Relaxed structures from a DFT study of AlMe3 adsorbed on bare Pt(111)

They can include metastable forms and reference structures, such as a clean host or a free molecule. Learned potentials proposed many of the starting structures, and made any amorphous part.

A slab (AlC3H9Pt64), relaxed in r2SCAN+rVV10 with the first 32 atoms held:
77
Lattice="11.1024 0 0 -5.5512 9.615 0 0 0 28" pbc="T T F"
Pt 0 1.603 5
Pt 2.776 1.603 5
Pt 5.551 1.603 5
Pt 8.327 1.603 5
Pt -1.388 4.006 5
Pt 1.388 4.006 5
Pt 4.163 4.006 5
Pt 6.939 4.006 5
Pt -2.776 6.41 5
Pt 0 6.41 5
Pt 2.776 6.41 5
Pt 5.551 6.41 5
Pt -4.163 8.814 5
Pt -1.388 8.814 5
Pt 1.388 8.814 5
Pt 4.163 8.814 5
Pt 1.388 0.801 7.266
Pt 4.163 0.801 7.266
Pt 6.939 0.801 7.266
Pt 9.715 0.801 7.266
Pt 0 3.205 7.266
Pt 2.776 3.205 7.266
Pt 5.551 3.205 7.266
Pt 8.327 3.205 7.266
Pt -1.388 5.609 7.266
Pt 1.388 5.609 7.266
Pt 4.163 5.609 7.266
Pt 6.939 5.609 7.266
Pt -2.776 8.012 7.266
Pt 0 8.012 7.266
Pt 2.776 8.012 7.266
Pt 5.551 8.012 7.266
Pt -1.381 2.395 9.492
Pt 1.388 2.402 9.496
Pt 4.157 2.395 9.493
Pt 6.939 2.39 9.501
Pt -2.772 4.805 9.497
Pt 5.547 4.805 9.497
Pt 6.939 7.207 9.487
Pt -2.77 9.596 9.503
Pt 0.002 9.593 9.499
Pt 2.774 9.593 9.5
Pt 5.546 9.596 9.502
Pt 0.007 4.823 9.555
Pt 2.769 4.824 9.555
Pt -1.347 7.194 9.551
Pt 4.122 7.194 9.551
Pt 1.387 7.166 9.652
Pt 0.005 1.573 11.79
Pt 2.771 1.573 11.791
Pt 5.54 1.599 11.784
Pt 8.337 1.599 11.783
Pt -1.401 3.949 11.763
Pt 1.388 3.937 11.791
Pt 4.176 3.95 11.763
Pt 6.939 3.989 11.777
Pt -2.8 6.403 11.763
Pt 5.576 6.404 11.763
Pt -4.163 8.797 11.794
Pt -1.403 8.815 11.798
Pt 4.18 8.816 11.798
Pt 1.388 8.898 11.787
Pt -0.059 6.345 12.084
Pt 2.834 6.346 12.083
Al 1.387 7.561 13.737
H -1.266 5.165 14.092
H 4.05 5.183 14.094
C -0.529 5.971 14.101
C 3.305 5.981 14.103
H -0.988 6.836 14.585
H 3.755 6.851 14.586
H 0.313 5.595 14.694
H 2.466 5.597 14.694
C 1.381 8.223 15.558
H 0.499 8.849 15.713
H 2.259 8.856 15.718
H 1.383 7.44 16.319

A slab (AlC3H9Pt64), relaxed in r2SCAN+rVV10 with the first 32 atoms held:
77
Lattice="11.1024 0 0 -5.5512 9.615 0 0 0 28" pbc="T T F"
Pt 0 1.603 5
Pt 2.776 1.603 5
Pt 5.551 1.603 5
Pt 8.327 1.603 5
Pt -1.388 4.006 5
Pt 1.388 4.006 5
Pt 4.163 4.006 5
Pt 6.939 4.006 5
Pt -2.776 6.41 5
Pt 0 6.41 5
Pt 2.776 6.41 5
Pt 5.551 6.41 5
Pt -4.163 8.814 5
Pt -1.388 8.814 5
Pt 1.388 8.814 5
Pt 4.163 8.814 5
Pt 1.388 0.801 7.266
Pt 4.163 0.801 7.266
Pt 6.939 0.801 7.266
Pt 9.715 0.801 7.266
Pt 0 3.205 7.266
Pt 2.776 3.205 7.266
Pt 5.551 3.205 7.266
Pt 8.327 3.205 7.266
Pt -1.388 5.609 7.266
Pt 1.388 5.609 7.266
Pt 4.163 5.609 7.266
Pt 6.939 5.609 7.266
Pt -2.776 8.012 7.266
Pt 0 8.012 7.266
Pt 2.776 8.012 7.266
Pt 5.551 8.012 7.266
Pt 0.019 0.004 9.502
Pt 8.328 0.001 9.496
Pt -1.374 2.417 9.502
Pt 1.392 2.405 9.487
Pt 4.168 2.401 9.497
Pt 6.95 2.402 9.492
Pt -2.758 4.82 9.499
Pt 2.776 4.812 9.497
Pt 5.563 4.814 9.501
Pt -4.144 7.22 9.5
Pt 4.168 7.221 9.493
Pt -0.005 4.851 9.551
Pt 1.371 7.209 9.555
Pt -2.74 9.588 9.551
Pt -0.01 9.601 9.555
Pt -1.348 7.234 9.651
Pt 0.014 1.61 11.794
Pt 2.77 1.627 11.763
Pt 5.594 1.643 11.762
Pt 8.355 1.613 11.791
Pt -1.381 3.991 11.797
Pt 1.407 3.987 11.763
Pt 4.179 4.014 11.777
Pt 6.949 3.999 11.783
Pt -2.847 6.369 11.787
Pt 2.832 6.426 11.762
Pt 5.55 6.421 11.783
Pt -4.173 8.826 11.797
Pt 1.449 8.848 11.791
Pt 4.187 8.832 11.791
Pt 0.085 6.391 12.081
Pt -1.361 8.896 12.081
Al -1.685 7.038 13.739
H 4.61 0.9 14.099
H 1.7 5.953 14.098
C 0.629 6.166 14.102
C -1.287 9.478 14.102
H 0.121 5.322 14.572
H -2.272 9.456 14.573
H 0.518 7.072 14.711
H -0.556 8.933 14.711
C -2.289 6.687 15.547
H -2.394 5.608 15.689
H -3.28 7.128 15.688
H -1.63 7.072 16.327

A slab (AlC3H9Pt64), relaxed in r2SCAN+rVV10 with the first 32 atoms held:
77
Lattice="11.1024 0 0 -5.5512 9.615 0 0 0 28" pbc="T T F"
Pt 0 1.603 5
Pt 2.776 1.603 5
Pt 5.551 1.603 5
Pt 8.327 1.603 5
Pt -1.388 4.006 5
Pt 1.388 4.006 5
Pt 4.163 4.006 5
Pt 6.939 4.006 5
Pt -2.776 6.41 5
Pt 0 6.41 5
Pt 2.776 6.41 5
Pt 5.551 6.41 5
Pt -4.163 8.814 5
Pt -1.388 8.814 5
Pt 1.388 8.814 5
Pt 4.163 8.814 5
Pt 1.388 0.801 7.266
Pt 4.163 0.801 7.266
Pt 6.939 0.801 7.266
Pt 9.715 0.801 7.266
Pt 0 3.205 7.266
Pt 2.776 3.205 7.266
Pt 5.551 3.205 7.266
Pt 8.327 3.205 7.266
Pt -1.388 5.609 7.266
Pt 1.388 5.609 7.266
Pt 4.163 5.609 7.266
Pt 6.939 5.609 7.266
Pt -2.776 8.012 7.266
Pt 0 8.012 7.266
Pt 2.776 8.012 7.266
Pt 5.551 8.012 7.266
Pt -1.383 2.403 9.505
Pt 1.384 2.403 9.505
Pt 4.162 2.4 9.509
Pt 6.942 2.4 9.509
Pt 0.001 4.824 9.548
Pt 2.777 4.804 9.511
Pt 5.552 4.806 9.51
Pt 8.327 4.804 9.51
Pt -4.162 7.211 9.505
Pt -1.377 7.202 9.536
Pt 1.377 7.2 9.538
Pt 4.162 7.21 9.506
Pt -2.779 9.61 9.503
Pt 0 9.612 9.508
Pt 2.779 9.61 9.503
Pt 5.552 9.612 9.512
Pt 0.001 1.591 11.797
Pt 2.777 1.594 11.797
Pt 5.553 1.601 11.791
Pt 8.328 1.594 11.796
Pt -1.399 3.974 11.788
Pt 1.402 3.974 11.79
Pt 4.168 3.997 11.795
Pt 6.937 3.997 11.795
Pt -2.802 6.403 11.785
Pt 2.803 6.403 11.787
Pt 5.552 6.404 11.795
Pt -4.166 8.809 11.8
Pt -1.402 8.83 11.779
Pt 1.405 8.828 11.779
Pt 4.169 8.809 11.798
Pt 0.004 6.388 11.909
C -0.04 6.531 13.979
H -1.017 7.074 14.01
H 0.897 7.123 14.093
H -0.043 5.558 14.464
H 6.399 0.293 14.697
H 4.662 0.43 14.721
C 5.516 0.073 15.307
Al -0.193 7.803 15.652
H 5.572 0.661 16.226
H -1.316 6.084 17.139
C -0.442 6.733 17.24
H 0.417 6.078 17.411
H -0.579 7.347 18.132

A slab (AlC3H9Pt64), relaxed in r2SCAN+rVV10 with the first 32 atoms held:
77
Lattice="11.1024 0 0 -5.5512 9.615 0 0 0 28" pbc="T T F"
Pt 0 1.603 5
Pt 2.776 1.603 5
Pt 5.551 1.603 5
Pt 8.327 1.603 5
Pt -1.388 4.006 5
Pt 1.388 4.006 5
Pt 4.163 4.006 5
Pt 6.939 4.006 5
Pt -2.776 6.41 5
Pt 0 6.41 5
Pt 2.776 6.41 5
Pt 5.551 6.41 5
Pt -4.163 8.814 5
Pt -1.388 8.814 5
Pt 1.388 8.814 5
Pt 4.163 8.814 5
Pt 1.388 0.801 7.266
Pt 4.163 0.801 7.266
Pt 6.939 0.801 7.266
Pt 9.715 0.801 7.266
Pt 0 3.205 7.266
Pt 2.776 3.205 7.266
Pt 5.551 3.205 7.266
Pt 8.327 3.205 7.266
Pt -1.388 5.609 7.266
Pt 1.388 5.609 7.266
Pt 4.163 5.609 7.266
Pt 6.939 5.609 7.266
Pt -2.776 8.012 7.266
Pt 0 8.012 7.266
Pt 2.776 8.012 7.266
Pt 5.551 8.012 7.266
Pt 5.549 0.002 9.511
Pt 11.1 0.001 9.512
Pt -1.387 2.405 9.505
Pt 1.383 2.402 9.502
Pt 4.16 2.404 9.509
Pt 6.938 2.405 9.51
Pt -0.004 4.821 9.534
Pt 2.774 4.81 9.508
Pt 5.55 4.812 9.509
Pt 8.324 4.809 9.51
Pt -4.162 7.215 9.505
Pt -1.373 7.203 9.549
Pt 1.373 7.207 9.54
Pt 4.16 7.216 9.504
Pt -2.777 9.611 9.505
Pt 2.774 9.614 9.505
Pt -0.006 1.602 11.8
Pt 2.769 1.607 11.796
Pt 5.546 1.611 11.795
Pt 8.322 1.606 11.795
Pt -1.407 3.987 11.785
Pt 1.394 3.986 11.775
Pt 4.163 4.008 11.792
Pt 6.93 4.009 11.795
Pt -2.809 6.416 11.788
Pt 2.797 6.416 11.782
Pt 5.544 6.415 11.796
Pt -4.173 8.821 11.797
Pt -1.409 8.842 11.79
Pt 1.396 8.841 11.788
Pt 4.162 8.82 11.798
Pt -0.016 6.425 11.91
H -0.104 5.195 14.011
C 0.07 6.299 13.98
H 1.113 6.673 14.092
H -0.699 6.896 14.464
H 2.299 3.465 14.71
H 3.277 4.908 14.711
C 2.548 4.349 15.309
Al 0.978 5.401 15.655
H 3.034 4.014 16.229
H -1.054 5.57 17.163
C -0.009 5.881 17.245
H -0.016 6.965 17.389
H 0.411 5.425 18.143

A slab (AlC3H9Pt64), relaxed in r2SCAN+rVV10 with the first 32 atoms held:
77
Lattice="11.1024 0 0 -5.5512 9.615 0 0 0 28" pbc="T T F"
Pt 0 1.603 5
Pt 2.776 1.603 5
Pt 5.551 1.603 5
Pt 8.327 1.603 5
Pt -1.388 4.006 5
Pt 1.388 4.006 5
Pt 4.163 4.006 5
Pt 6.939 4.006 5
Pt -2.776 6.41 5
Pt 0 6.41 5
Pt 2.776 6.41 5
Pt 5.551 6.41 5
Pt -4.163 8.814 5
Pt -1.388 8.814 5
Pt 1.388 8.814 5
Pt 4.163 8.814 5
Pt 1.388 0.801 7.266
Pt 4.163 0.801 7.266
Pt 6.939 0.801 7.266
Pt 9.715 0.801 7.266
Pt 0 3.205 7.266
Pt 2.776 3.205 7.266
Pt 5.551 3.205 7.266
Pt 8.327 3.205 7.266
Pt -1.388 5.609 7.266
Pt 1.388 5.609 7.266
Pt 4.163 5.609 7.266
Pt 6.939 5.609 7.266
Pt -2.776 8.012 7.266
Pt 0 8.012 7.266
Pt 2.776 8.012 7.266
Pt 5.551 8.012 7.266
Pt 5.549 0.002 9.51
Pt 8.326 -0.001 9.505
Pt 11.1 0.001 9.512
Pt -1.387 2.406 9.505
Pt 1.382 2.403 9.502
Pt 4.159 2.404 9.509
Pt 6.938 2.405 9.51
Pt -0.004 4.822 9.537
Pt 2.774 4.809 9.508
Pt 5.55 4.812 9.509
Pt 8.324 4.809 9.511
Pt -4.162 7.215 9.506
Pt -1.373 7.202 9.549
Pt 1.374 7.207 9.537
Pt 4.161 7.217 9.503
Pt -2.778 9.611 9.505
Pt -0.006 1.601 11.799
Pt 2.769 1.607 11.796
Pt 5.545 1.61 11.794
Pt 8.322 1.606 11.795
Pt -1.407 3.987 11.787
Pt 1.393 3.985 11.776
Pt 4.162 4.007 11.792
Pt 6.93 4.008 11.795
Pt -2.81 6.415 11.791
Pt 2.798 6.415 11.781
Pt 5.544 6.414 11.797
Pt -4.173 8.82 11.797
Pt -1.409 8.841 11.788
Pt 1.395 8.841 11.784
Pt 4.162 8.819 11.799
Pt -0.019 6.42 11.91
C 0.128 6.37 13.979
H 1.152 6.82 14.002
H 0.033 5.267 14.098
H -0.643 6.962 14.466
H 2.334 3.666 14.679
H 3.468 4.989 14.724
C 2.672 4.503 15.301
Al 1.242 5.738 15.651
H 3.11 4.099 16.218
C 0.522 6.569 17.239
H 0.561 7.658 17.158
H -0.53 6.303 17.378
H 1.065 6.276 18.139

A slab (AlC3H9Pt64), relaxed in r2SCAN+rVV10 with the first 32 atoms held:
77
Lattice="11.1024 0 0 -5.5512 9.615 0 0 0 28" pbc="T T F"
Pt 0 1.603 5
Pt 2.776 1.603 5
Pt 5.551 1.603 5
Pt 8.327 1.603 5
Pt -1.388 4.006 5
Pt 1.388 4.006 5
Pt 4.163 4.006 5
Pt 6.939 4.006 5
Pt -2.776 6.41 5
Pt 0 6.41 5
Pt 2.776 6.41 5
Pt 5.551 6.41 5
Pt -4.163 8.814 5
Pt -1.388 8.814 5
Pt 1.388 8.814 5
Pt 4.163 8.814 5
Pt 1.388 0.801 7.266
Pt 4.163 0.801 7.266
Pt 6.939 0.801 7.266
Pt 9.715 0.801 7.266
Pt 0 3.205 7.266
Pt 2.776 3.205 7.266
Pt 5.551 3.205 7.266
Pt 8.327 3.205 7.266
Pt -1.388 5.609 7.266
Pt 1.388 5.609 7.266
Pt 4.163 5.609 7.266
Pt 6.939 5.609 7.266
Pt -2.776 8.012 7.266
Pt 0 8.012 7.266
Pt 2.776 8.012 7.266
Pt 5.551 8.012 7.266
Pt 0.003 0.001 9.512
Pt 2.777 -0.001 9.505
Pt 5.554 0.002 9.51
Pt -1.382 2.403 9.502
Pt 1.387 2.405 9.505
Pt 4.165 2.405 9.51
Pt 6.943 2.404 9.51
Pt -2.774 4.809 9.509
Pt 0.004 4.822 9.535
Pt 2.779 4.809 9.511
Pt 5.553 4.811 9.509
Pt -4.16 7.216 9.504
Pt -1.375 7.206 9.538
Pt 1.374 7.202 9.548
Pt 4.163 7.214 9.505
Pt 2.778 9.611 9.504
Pt 0.007 1.601 11.798
Pt 2.78 1.606 11.795
Pt 5.557 1.61 11.795
Pt 8.334 1.605 11.795
Pt -1.394 3.986 11.776
Pt 1.407 3.987 11.786
Pt 4.174 4.008 11.795
Pt 6.941 4.006 11.796
Pt -2.798 6.414 11.786
Pt 2.811 6.415 11.79
Pt 5.559 6.414 11.795
Pt -4.161 8.818 11.798
Pt -1.395 8.84 11.784
Pt 1.409 8.841 11.787
Pt 4.174 8.82 11.797
Pt 0.019 6.421 11.907
C -0.104 6.363 13.981
H -1.201 6.584 13.994
H 0.221 5.308 14.11
H 8.717 3.892 14.429
H 0.53 7.121 14.438
C -2.087 4.027 15.476
Al -1.024 5.611 15.708
H -1.524 3.132 15.76
H 8.109 4.049 16.087
H -0.815 7.74 17.067
C -0.531 6.696 17.227
H 0.551 6.687 17.383
H -1.007 6.354 18.148

A slab (AlC3H9Pt64), relaxed in r2SCAN+rVV10 with the first 32 atoms held:
77
Lattice="11.1024 0 0 -5.5512 9.615 0 0 0 28" pbc="T T F"
Pt 0 1.603 5
Pt 2.776 1.603 5
Pt 5.551 1.603 5
Pt 8.327 1.603 5
Pt -1.388 4.006 5
Pt 1.388 4.006 5
Pt 4.163 4.006 5
Pt 6.939 4.006 5
Pt -2.776 6.41 5
Pt 0 6.41 5
Pt 2.776 6.41 5
Pt 5.551 6.41 5
Pt -4.163 8.814 5
Pt -1.388 8.814 5
Pt 1.388 8.814 5
Pt 4.163 8.814 5
Pt 1.388 0.801 7.266
Pt 4.163 0.801 7.266
Pt 6.939 0.801 7.266
Pt 9.715 0.801 7.266
Pt 0 3.205 7.266
Pt 2.776 3.205 7.266
Pt 5.551 3.205 7.266
Pt 8.327 3.205 7.266
Pt -1.388 5.609 7.266
Pt 1.388 5.609 7.266
Pt 4.163 5.609 7.266
Pt 6.939 5.609 7.266
Pt -2.776 8.012 7.266
Pt 0 8.012 7.266
Pt 2.776 8.012 7.266
Pt 5.551 8.012 7.266
Pt 0.005 0.006 9.491
Pt 2.784 0.005 9.499
Pt 5.542 0.005 9.498
Pt 8.322 0.006 9.491
Pt -1.388 2.422 9.484
Pt 1.383 2.424 9.502
Pt 4.163 2.414 9.502
Pt 6.944 2.424 9.502
Pt 2.77 4.819 9.504
Pt 5.557 4.819 9.504
Pt -4.124 7.211 9.541
Pt 1.349 7.211 9.54
Pt 4.164 7.222 9.488
Pt -2.77 4.846 9.573
Pt -0.006 4.846 9.573
Pt -1.388 7.188 9.646
Pt -0.001 1.619 11.779
Pt 2.776 1.638 11.786
Pt 5.551 1.638 11.786
Pt 8.328 1.619 11.779
Pt -1.388 3.941 11.797
Pt 1.406 4.017 11.798
Pt 4.163 4.029 11.787
Pt 6.921 4.017 11.798
Pt 2.8 6.438 11.761
Pt 5.527 6.438 11.762
Pt 4.163 8.84 11.786
Pt -4.182 8.879 11.765
Pt -1.388 8.882 11.794
Pt 1.406 8.879 11.764
Pt -2.842 6.486 12.092
Pt 0.067 6.487 12.092
Al -1.387 5.273 13.747
C -3.315 6.829 14.113
C 0.542 6.829 14.113
H -4.076 7.613 14.103
H 1.31 7.606 14.102
H 0.969 5.949 14.599
H 7.353 5.95 14.596
H -2.484 7.228 14.706
H -0.287 7.238 14.703
C -1.385 4.603 15.566
H -2.267 3.977 15.724
H -0.507 3.97 15.719
H -1.379 5.386 16.327

A slab (AlC3H9Pt64), relaxed in r2SCAN+rVV10 with the first 32 atoms held:
77
Lattice="11.1024 0 0 -5.5512 9.615 0 0 0 28" pbc="T T F"
Pt 0 1.603 5
Pt 2.776 1.603 5
Pt 5.551 1.603 5
Pt 8.327 1.603 5
Pt -1.388 4.006 5
Pt 1.388 4.006 5
Pt 4.163 4.006 5
Pt 6.939 4.006 5
Pt -2.776 6.41 5
Pt 0 6.41 5
Pt 2.776 6.41 5
Pt 5.551 6.41 5
Pt -4.163 8.814 5
Pt -1.388 8.814 5
Pt 1.388 8.814 5
Pt 4.163 8.814 5
Pt 1.388 0.801 7.266
Pt 4.163 0.801 7.266
Pt 6.939 0.801 7.266
Pt 9.715 0.801 7.266
Pt 0 3.205 7.266
Pt 2.776 3.205 7.266
Pt 5.551 3.205 7.266
Pt 8.327 3.205 7.266
Pt -1.388 5.609 7.266
Pt 1.388 5.609 7.266
Pt 4.163 5.609 7.266
Pt 6.939 5.609 7.266
Pt -2.776 8.012 7.266
Pt 0 8.012 7.266
Pt 2.776 8.012 7.266
Pt 5.551 8.012 7.266
Pt 0.003 0.023 9.538
Pt 2.775 0.011 9.509
Pt 5.548 0.003 9.506
Pt -1.365 2.399 9.535
Pt 4.145 2.407 9.53
Pt 6.939 2.403 9.501
Pt -2.773 4.801 9.499
Pt 0.01 4.819 9.543
Pt 2.769 4.793 9.532
Pt 5.539 4.803 9.505
Pt -4.163 7.218 9.496
Pt -1.37 7.201 9.533
Pt 1.372 7.195 9.542
Pt 4.157 7.211 9.499
Pt 2.773 9.61 9.502
Pt 1.37 2.401 9.573
Pt 5.562 1.595 11.794
Pt 8.314 1.608 11.775
Pt -1.392 4.009 11.777
Pt 6.941 4.012 11.783
Pt -2.782 6.412 11.778
Pt 2.782 6.428 11.792
Pt 5.556 6.41 11.783
Pt -4.161 8.805 11.786
Pt -1.397 8.816 11.778
Pt 1.39 8.818 11.782
Pt 4.164 8.803 11.777
Pt 2.777 1.564 11.871
Pt 1.363 4.02 11.869
Pt 4.208 4.032 11.862
Pt -0.034 1.583 12.015
Pt -0.003 6.414 11.987
Al 2.823 3.217 13.672
C -0.035 6.449 14.043
C -0.194 1.495 14.063
H 9.953 1.038 14.322
H 0.628 0.887 14.443
H -0.417 5.491 14.396
H 0.984 6.616 14.394
H -0.688 7.263 14.359
H -0.148 2.511 14.458
C 2.784 3.246 15.611
H 2.463 2.282 16.012
H 3.778 3.47 16.005
H 2.094 4.013 15.969

A slab (AlC3H9Pt64), relaxed in rev-vdW-DF2 with the first 32 atoms held:
77
Lattice="11.1835 0 0 -5.5917 9.6852 0 0 0 28.2044" pbc="T T F"
Pt 0 1.615 5.037
Pt 2.796 1.615 5.037
Pt 5.591 1.615 5.037
Pt 8.388 1.615 5.037
Pt -1.398 4.035 5.037
Pt 1.398 4.035 5.037
Pt 4.193 4.035 5.037
Pt 6.99 4.035 5.037
Pt -2.796 6.457 5.037
Pt 0 6.457 5.037
Pt 2.796 6.457 5.037
Pt 5.592 6.457 5.037
Pt -4.193 8.878 5.037
Pt -1.398 8.878 5.037
Pt 1.398 8.878 5.037
Pt 4.193 8.878 5.037
Pt 1.398 0.807 7.319
Pt 4.193 0.807 7.319
Pt 6.99 0.807 7.319
Pt 9.786 0.807 7.319
Pt 0 3.228 7.319
Pt 2.796 3.228 7.319
Pt 5.592 3.228 7.319
Pt 8.388 3.228 7.319
Pt -1.398 5.65 7.319
Pt 1.398 5.65 7.319
Pt 4.193 5.65 7.319
Pt 6.99 5.65 7.319
Pt -2.796 8.07 7.319
Pt 0 8.07 7.319
Pt 2.796 8.07 7.319
Pt 5.592 8.07 7.319
Pt 5.589 0.001 9.579
Pt 8.388 -0.001 9.574
Pt 11.181 0 9.582
Pt -1.397 2.422 9.575
Pt 1.393 2.42 9.571
Pt 4.19 2.421 9.578
Pt 6.988 2.422 9.579
Pt 2.794 4.844 9.576
Pt 5.59 4.846 9.578
Pt 8.385 4.843 9.58
Pt -0.004 4.856 9.603
Pt -4.193 7.266 9.576
Pt -1.384 7.254 9.616
Pt 1.387 7.26 9.602
Pt 4.192 7.269 9.573
Pt -2.799 9.681 9.574
Pt -0.006 1.611 11.882
Pt 2.789 1.616 11.878
Pt 5.585 1.621 11.878
Pt 8.382 1.616 11.878
Pt -1.417 4.015 11.871
Pt 1.403 4.013 11.857
Pt 4.192 4.035 11.875
Pt 6.98 4.035 11.879
Pt -2.831 6.459 11.875
Pt 2.819 6.459 11.864
Pt 5.584 6.459 11.881
Pt -4.204 8.883 11.881
Pt -1.419 8.903 11.871
Pt 1.404 8.904 11.865
Pt 4.191 8.882 11.883
Pt -0.024 6.463 11.985
H 1.211 6.846 14.004
C 0.163 6.436 14.081
H 0.02 5.341 14.228
H -0.572 7.099 14.549
H 2.209 3.694 14.86
H 3.516 4.868 14.973
C 2.622 4.492 15.5
Al 1.356 5.931 15.762
H 2.946 4.052 16.455
H 1.051 8.112 17.038
C 0.861 7.052 17.272
H -0.212 6.962 17.501
H 1.429 6.793 18.176

A slab (AlC3H9Pt64), relaxed in vdW-DF2 with the first 32 atoms held:
77
Lattice="11.6431 0 0 -5.8215 10.0832 0 0 0 29.3636" pbc="T T F"
Pt 0 1.681 5.243
Pt 2.911 1.681 5.243
Pt 5.821 1.681 5.243
Pt 8.732 1.681 5.243
Pt -1.456 4.201 5.243
Pt 1.456 4.201 5.243
Pt 4.366 4.201 5.243
Pt 7.277 4.201 5.243
Pt -2.911 6.722 5.243
Pt 0 6.722 5.243
Pt 2.911 6.722 5.243
Pt 5.821 6.722 5.243
Pt -4.366 9.243 5.243
Pt -1.456 9.243 5.243
Pt 1.456 9.243 5.243
Pt 4.366 9.243 5.243
Pt 1.456 0.84 7.62
Pt 4.366 0.84 7.62
Pt 7.277 0.84 7.62
Pt 10.188 0.84 7.62
Pt 0 3.361 7.62
Pt 2.911 3.361 7.62
Pt 5.821 3.361 7.62
Pt 8.732 3.361 7.62
Pt -1.456 5.882 7.62
Pt 1.456 5.882 7.62
Pt 4.366 5.882 7.62
Pt 7.277 5.882 7.62
Pt -2.911 8.402 7.62
Pt 0 8.402 7.62
Pt 2.911 8.402 7.62
Pt 5.821 8.402 7.62
Pt 1.456 2.521 9.969
Pt 4.364 2.521 9.969
Pt 7.276 2.519 9.971
Pt 10.188 2.519 9.971
Pt -0.001 5.04 9.968
Pt 5.821 5.04 9.968
Pt 8.731 5.041 9.971
Pt 2.91 5.05 9.979
Pt -1.454 7.561 9.969
Pt 1.463 7.556 9.979
Pt 4.356 7.556 9.979
Pt 7.273 7.561 9.97
Pt -2.912 10.081 9.968
Pt 0 10.079 9.969
Pt 2.91 10.082 9.968
Pt 5.819 10.079 9.97
Pt -0.002 1.677 12.369
Pt 2.909 1.675 12.367
Pt 5.821 1.676 12.369
Pt 8.73 1.678 12.371
Pt -1.46 4.196 12.371
Pt 1.454 4.197 12.361
Pt 4.366 4.198 12.361
Pt 7.277 4.196 12.371
Pt -2.913 6.718 12.369
Pt -0.002 6.716 12.361
Pt 5.818 6.718 12.362
Pt -4.367 9.239 12.368
Pt -1.458 9.24 12.367
Pt 1.454 9.238 12.362
Pt 4.362 9.239 12.362
Pt 2.908 6.717 12.466
H 3.912 4.29 15.293
H 0.296 7.022 15.286
H 4.47 8.789 15.294
H 2.144 4.187 15.364
H 5.442 7.308 15.365
H 1.087 8.605 15.38
Al 2.891 6.7 15.477
C 3.015 4.731 15.747
C 4.536 7.792 15.747
C 1.122 7.574 15.75
H 3.072 4.522 16.825
H 0.908 7.615 16.828
H 4.686 7.945 16.826

A slab (AlC3H9Pt64), relaxed in rev-vdW-DF2 with the first 32 atoms held:
77
Lattice="11.1835 0 0 -5.5917 9.6852 0 0 0 28.2044" pbc="T T F"
Pt 0 1.615 5.037
Pt 2.796 1.615 5.037
Pt 5.591 1.615 5.037
Pt 8.388 1.615 5.037
Pt -1.398 4.035 5.037
Pt 1.398 4.035 5.037
Pt 4.193 4.035 5.037
Pt 6.99 4.035 5.037
Pt -2.796 6.457 5.037
Pt 0 6.457 5.037
Pt 2.796 6.457 5.037
Pt 5.592 6.457 5.037
Pt -4.193 8.878 5.037
Pt -1.398 8.878 5.037
Pt 1.398 8.878 5.037
Pt 4.193 8.878 5.037
Pt 1.398 0.807 7.319
Pt 4.193 0.807 7.319
Pt 6.99 0.807 7.319
Pt 9.786 0.807 7.319
Pt 0 3.228 7.319
Pt 2.796 3.228 7.319
Pt 5.592 3.228 7.319
Pt 8.388 3.228 7.319
Pt -1.398 5.65 7.319
Pt 1.398 5.65 7.319
Pt 4.193 5.65 7.319
Pt 6.99 5.65 7.319
Pt -2.796 8.07 7.319
Pt 0 8.07 7.319
Pt 2.796 8.07 7.319
Pt 5.592 8.07 7.319
Pt 5.6 0.019 9.62
Pt 11.176 0.001 9.581
Pt 1.393 2.424 9.567
Pt 4.21 2.409 9.599
Pt 6.976 2.401 9.621
Pt 9.775 2.417 9.58
Pt 2.795 4.844 9.57
Pt 5.594 4.841 9.571
Pt 8.386 4.835 9.572
Pt -0.001 4.863 9.603
Pt -4.189 7.264 9.572
Pt -1.375 7.259 9.605
Pt 1.381 7.267 9.615
Pt 4.185 7.27 9.579
Pt -2.791 9.68 9.569
Pt 2.79 9.681 9.608
Pt 0.011 1.618 11.875
Pt 2.785 1.615 11.858
Pt 8.393 1.661 11.938
Pt -1.393 4.034 11.866
Pt 1.399 4.029 11.867
Pt 4.188 4.042 11.859
Pt 6.992 4.043 11.869
Pt 2.803 6.445 11.867
Pt 5.6 6.445 11.871
Pt -2.8 6.457 11.864
Pt 4.254 8.844 11.923
Pt -4.181 8.877 11.872
Pt -1.409 8.877 11.864
Pt 1.367 8.856 11.932
Pt 5.566 1.63 12.089
Pt -0.005 6.447 12.075
Al 2.851 9.662 13.737
C -0.026 6.411 14.146
C 5.398 1.719 14.154
H 4.443 2.196 14.409
H 5.424 0.694 14.548
H 6.236 2.316 14.539
H -0.608 5.537 14.466
H 1.012 6.335 14.496
H -0.495 7.339 14.498
C 2.823 9.626 15.689
H 2.119 8.859 16.047
H 8.106 0.915 16.094
H 3.825 9.387 16.073
